Relaxed surfaces of BNi2 (I4/mcm)

Miller indices refer to the conventional cell with roughly a = 5.0 Å, c = 4.2 Å. A slab's termination, or an adsorbate's site, needn't be the most stable one. Unless it was free, the lattice is the bulk crystal's, which may come from another functional.

A (211) slab (10 B and 20 Ni atoms), relaxed in r2SCAN:
30
Lattice="4.0717 0 0 -0.7997 6.4343 0 0 0 22.7671" pbc="T T F"
B 1.682 4.145 7.202
Ni 0.451 0.836 7.301
Ni -0.357 4.492 7.404
Ni 2.579 2.338 7.467
B 0.593 2.773 7.724
Ni 1.677 6.069 7.795
B 3.498 1.089 8.962
Ni 1.58 4.12 9.192
Ni 1.508 1.425 9.415
Ni -0.402 5.717 9.427
Ni 3.601 3.047 9.719
B 1.643 6.067 9.901
B 0.517 4.513 10.941
Ni 3.473 1.072 11.062
Ni 1.49 2.702 11.379
Ni 2.582 4.844 11.388
Ni 1.398 0.039 11.705
B 3.555 3.033 11.826
B 2.428 1.479 12.866
Ni 0.471 4.499 13.048
Ni 0.402 1.829 13.341
Ni 2.563 6.121 13.352
Ni 2.492 3.426 13.575
B 1.373 0.023 13.805
Ni 2.395 1.476 14.972
B -0.593 4.773 15.043
Ni 1.493 5.208 15.3
Ni 0.357 3.054 15.363
Ni 0.349 0.275 15.466
B 2.39 3.401 15.565

A (211) slab with CO2H added as an adsorbate (20 B, 1 C, 1 H, 40 Ni and 2 O atoms), relaxed in r2SCAN with the first 32 atoms held:
64
Lattice="3.272 6.4343 0 -4.8713 6.4343 0 0 0 22.7671" pbc="T T F"
B -2.39 4.145 5.952
B 1.682 4.145 5.952
Ni -4.421 7.27 6.051
Ni -0.349 7.27 6.051
Ni -1.493 2.338 6.217
Ni -0.357 4.492 6.154
Ni -2.292 8.772 6.217
Ni -1.156 10.926 6.154
B 0.593 2.773 6.474
Ni -2.395 6.069 6.545
Ni 1.677 6.069 6.545
B -0.206 9.207 6.474
B -0.574 1.089 7.712
B -1.373 7.523 7.712
Ni -2.492 4.12 7.942
Ni 1.58 4.12 7.942
Ni -0.402 5.717 8.177
Ni -3.363 7.859 8.165
Ni 0.709 7.859 8.165
Ni -1.201 12.151 8.177
Ni -0.471 3.047 8.469
Ni -1.271 9.481 8.469
B -2.428 6.067 8.651
B 1.643 6.067 8.651
B 0.517 4.513 9.691
B -0.283 10.947 9.691
Ni -0.599 1.072 9.812
Ni -1.398 7.506 9.812
Ni -1.49 4.844 10.138
Ni -3.381 9.136 10.129
Ni 0.691 9.136 10.129
Ni -2.29 11.278 10.138
Ni 0.6 6.467 10.449
Ni -3.465 6.476 10.464
B -0.51 3.035 10.572
B -1.32 9.461 10.571
B -2.44 7.91 11.611
B 1.623 7.896 11.61
Ni 0.479 4.514 11.828
Ni -0.332 10.925 11.778
Ni 0.398 1.804 12.083
Ni -1.475 6.112 12.147
Ni 2.55 6.088 12.121
Ni -0.405 8.257 12.086
Ni -1.586 3.42 12.3
Ni -2.389 9.868 12.332
B -3.503 6.444 12.56
B 0.564 6.475 12.557
B -0.638 4.758 13.663
Ni -2.48 7.9 13.712
Ni 1.601 7.92 13.688
B -1.376 11.211 13.742
Ni -2.604 5.191 14.044
Ni 0.346 3.066 14.081
Ni -0.461 9.492 14.108
Ni 1.516 5.228 14.162
Ni -4.524 6.711 14.227
B -1.691 3.403 14.299
Ni -0.477 6.687 14.303
B -2.48 9.813 14.308
C 1.244 5.842 15.906
O 0.221 6.514 16.124
H -2.103 11.479 16.639
O 2.038 5.604 16.942

A (211) slab with CO2H added as an adsorbate (20 B, 1 C, 1 H, 40 Ni and 2 O atoms), relaxed in r2SCAN with the first 32 atoms held:
64
Lattice="3.272 6.4343 0 -4.8713 6.4343 0 0 0 22.7671" pbc="T T F"
B -2.39 4.145 5.952
B 1.682 4.145 5.952
Ni -4.421 7.27 6.051
Ni -0.349 7.27 6.051
Ni -1.493 2.338 6.217
Ni -0.357 4.492 6.154
Ni -2.292 8.772 6.217
Ni -1.156 10.926 6.154
B 0.593 2.773 6.474
Ni -2.395 6.069 6.545
Ni 1.677 6.069 6.545
B -0.206 9.207 6.474
B -0.574 1.089 7.712
B -1.373 7.523 7.712
Ni -2.492 4.12 7.942
Ni 1.58 4.12 7.942
Ni -0.402 5.717 8.177
Ni -3.363 7.859 8.165
Ni 0.709 7.859 8.165
Ni -1.201 12.151 8.177
Ni -0.471 3.047 8.469
Ni -1.271 9.481 8.469
B -2.428 6.067 8.651
B 1.643 6.067 8.651
B 0.517 4.513 9.691
B -0.283 10.947 9.691
Ni -0.599 1.072 9.812
Ni -1.398 7.506 9.812
Ni -1.49 4.844 10.138
Ni -3.381 9.136 10.129
Ni 0.691 9.136 10.129
Ni -2.29 11.278 10.138
Ni -3.471 6.469 10.449
Ni 0.601 6.475 10.469
B -0.519 3.029 10.571
B -1.308 9.471 10.574
B -2.45 7.905 11.603
B 1.622 7.9 11.624
Ni 0.476 4.488 11.78
Ni -0.319 10.947 11.831
Ni 0.4 1.826 12.079
Ni -1.516 6.113 12.124
Ni 2.583 6.114 12.122
Ni -0.411 8.243 12.089
Ni -1.589 3.419 12.316
Ni -2.376 9.851 12.306
B -3.504 6.477 12.529
B 0.539 6.437 12.608
B -0.551 4.79 13.626
Ni 1.586 7.879 13.719
B -1.389 11.217 13.707
Ni -2.52 8.003 13.821
Ni 0.34 3.096 14.088
Ni -2.551 5.143 14.103
Ni 1.506 5.234 14.052
Ni -0.459 9.481 14.095
B -1.661 3.356 14.297
Ni -4.451 6.713 14.268
Ni -0.502 6.697 14.34
B -2.477 9.908 14.316
C -2.879 7.137 15.51
O -1.929 6.275 15.709
H 0.859 1.899 16.412
O -3.369 7.643 16.644

A (211) slab with CO2H added as an adsorbate (20 B, 1 C, 1 H, 40 Ni and 2 O atoms), relaxed in r2SCAN with the first 32 atoms held:
64
Lattice="3.272 6.4343 0 -4.8713 6.4343 0 0 0 22.7671" pbc="T T F"
B -2.39 4.145 5.952
B 1.682 4.145 5.952
Ni -4.421 7.27 6.051
Ni -0.349 7.27 6.051
Ni -1.493 2.338 6.217
Ni -0.357 4.492 6.154
Ni -2.292 8.772 6.217
Ni -1.156 10.926 6.154
B 0.593 2.773 6.474
Ni -2.395 6.069 6.545
Ni 1.677 6.069 6.545
B -0.206 9.207 6.474
B -0.574 1.089 7.712
B -1.373 7.523 7.712
Ni -2.492 4.12 7.942
Ni 1.58 4.12 7.942
Ni -0.402 5.717 8.177
Ni -3.363 7.859 8.165
Ni 0.709 7.859 8.165
Ni -1.201 12.151 8.177
Ni -0.471 3.047 8.469
Ni -1.271 9.481 8.469
B -2.428 6.067 8.651
B 1.643 6.067 8.651
B 0.517 4.513 9.691
B -0.283 10.947 9.691
Ni -0.599 1.072 9.812
Ni -1.398 7.506 9.812
Ni -1.49 4.844 10.138
Ni -3.381 9.136 10.129
Ni 0.691 9.136 10.129
Ni -2.29 11.278 10.138
Ni -3.469 6.474 10.456
Ni 0.602 6.471 10.454
B -0.509 3.036 10.572
B -1.348 9.461 10.607
B -2.429 7.943 11.598
B 1.631 7.907 11.61
Ni 0.497 4.507 11.823
Ni -0.326 10.917 11.774
Ni 0.407 1.799 12.072
Ni -1.501 6.124 12.086
Ni 2.557 6.082 12.122
Ni -0.399 8.26 12.076
Ni -1.575 3.437 12.294
Ni -2.372 9.88 12.447
B -3.514 6.417 12.561
B 0.582 6.455 12.562
B -0.588 4.813 13.704
Ni -2.47 7.89 13.695
Ni 1.607 7.936 13.697
B -1.336 11.272 13.659
Ni 0.341 3.075 14.017
Ni -2.552 5.242 14.045
Ni -0.395 9.526 14.04
Ni 1.518 5.271 14.158
Ni -0.459 6.749 14.201
Ni -4.506 6.753 14.221
B -1.657 3.438 14.293
B -2.461 9.774 14.569
O 1.593 5.401 16.143
O -2.377 9.79 16.05
C 2.073 4.402 16.687
H 2.175 4.346 17.772

A (211) slab with CO2H added as an adsorbate (20 B, 1 C, 1 H, 40 Ni and 2 O atoms), relaxed in r2SCAN with the first 32 atoms held:
64
Lattice="3.272 6.4343 0 -4.8713 6.4343 0 0 0 22.7671" pbc="T T F"
B -2.39 4.145 5.952
B 1.682 4.145 5.952
Ni -4.421 7.27 6.051
Ni -0.349 7.27 6.051
Ni -1.493 2.338 6.217
Ni -0.357 4.492 6.154
Ni -2.292 8.772 6.217
Ni -1.156 10.926 6.154
B 0.593 2.773 6.474
Ni -2.395 6.069 6.545
Ni 1.677 6.069 6.545
B -0.206 9.207 6.474
B -0.574 1.089 7.712
B -1.373 7.523 7.712
Ni -2.492 4.12 7.942
Ni 1.58 4.12 7.942
Ni -0.402 5.717 8.177
Ni -3.363 7.859 8.165
Ni 0.709 7.859 8.165
Ni -1.201 12.151 8.177
Ni -0.471 3.047 8.469
Ni -1.271 9.481 8.469
B -2.428 6.067 8.651
B 1.643 6.067 8.651
B 0.517 4.513 9.691
B -0.283 10.947 9.691
Ni -0.599 1.072 9.812
Ni -1.398 7.506 9.812
Ni -1.49 4.844 10.138
Ni -3.381 9.136 10.129
Ni 0.691 9.136 10.129
Ni -2.29 11.278 10.138
Ni -3.471 6.464 10.458
Ni 0.607 6.473 10.463
B -0.516 3.027 10.567
B -1.31 9.471 10.573
B -2.451 7.896 11.613
B 1.629 7.909 11.606
Ni 0.473 4.488 11.777
Ni -0.319 10.946 11.837
Ni 0.397 1.815 12.078
Ni -1.53 6.077 12.134
Ni 2.59 6.113 12.145
Ni -0.412 8.234 12.073
Ni -1.589 3.433 12.312
Ni -2.381 9.859 12.303
B 0.556 6.434 12.563
B -3.51 6.451 12.599
B -0.578 4.786 13.698
Ni -2.477 7.923 13.686
Ni 1.574 7.916 13.692
B -1.415 11.221 13.691
Ni 1.471 5.191 14.043
Ni 0.333 3.066 14.089
Ni -0.461 9.503 14.064
Ni -2.552 5.235 14.198
Ni -0.447 6.717 14.229
B -1.682 3.387 14.279
Ni -4.579 6.714 14.298
B -2.488 9.847 14.297
O -2.41 5.646 16.112
O -4.307 6.857 16.164
C -3.309 6.305 16.694
H -3.213 6.409 17.782

A (211) slab with CO2H added as an adsorbate (20 B, 1 C, 1 H, 40 Ni and 2 O atoms), relaxed in r2SCAN with the first 32 atoms held:
64
Lattice="3.272 6.4343 0 -4.8713 6.4343 0 0 0 22.7671" pbc="T T F"
B -2.39 4.145 5.952
B 1.682 4.145 5.952
Ni -4.421 7.27 6.051
Ni -0.349 7.27 6.051
Ni -1.493 2.338 6.217
Ni -0.357 4.492 6.154
Ni -2.292 8.772 6.217
Ni -1.156 10.926 6.154
B 0.593 2.773 6.474
Ni -2.395 6.069 6.545
Ni 1.677 6.069 6.545
B -0.206 9.207 6.474
B -0.574 1.089 7.712
B -1.373 7.523 7.712
Ni -2.492 4.12 7.942
Ni 1.58 4.12 7.942
Ni -0.402 5.717 8.177
Ni -3.363 7.859 8.165
Ni 0.709 7.859 8.165
Ni -1.201 12.151 8.177
Ni -0.471 3.047 8.469
Ni -1.271 9.481 8.469
B -2.428 6.067 8.651
B 1.643 6.067 8.651
B 0.517 4.513 9.691
B -0.283 10.947 9.691
Ni -0.599 1.072 9.812
Ni -1.398 7.506 9.812
Ni -1.49 4.844 10.138
Ni -3.381 9.136 10.129
Ni 0.691 9.136 10.129
Ni -2.29 11.278 10.138
Ni -3.469 6.47 10.452
Ni 0.609 6.471 10.473
B -0.522 3.027 10.577
B -1.31 9.464 10.571
B -2.44 7.901 11.598
B 1.636 7.909 11.617
Ni 0.467 4.489 11.785
Ni -0.317 10.94 11.81
Ni 0.397 1.814 12.079
Ni -1.506 6.093 12.14
Ni 2.585 6.108 12.141
Ni -0.388 8.228 12.082
Ni -1.591 3.431 12.332
Ni -2.385 9.867 12.289
B 0.541 6.426 12.621
B -3.509 6.454 12.563
Ni -2.463 7.927 13.647
B -0.575 4.796 13.708
Ni 1.621 7.89 13.707
B -1.421 11.189 13.655
Ni 0.348 3.067 14.078
Ni -2.57 5.172 14.127
Ni 1.495 5.2 14.058
Ni -0.462 9.484 14.064
B -1.67 3.373 14.305
Ni -4.487 6.674 14.301
Ni -0.476 6.709 14.343
B -2.487 9.844 14.285
O -3.208 6.109 15.838
O -1.135 6.932 16.171
C -2.297 6.682 16.535
H -2.587 6.953 17.557
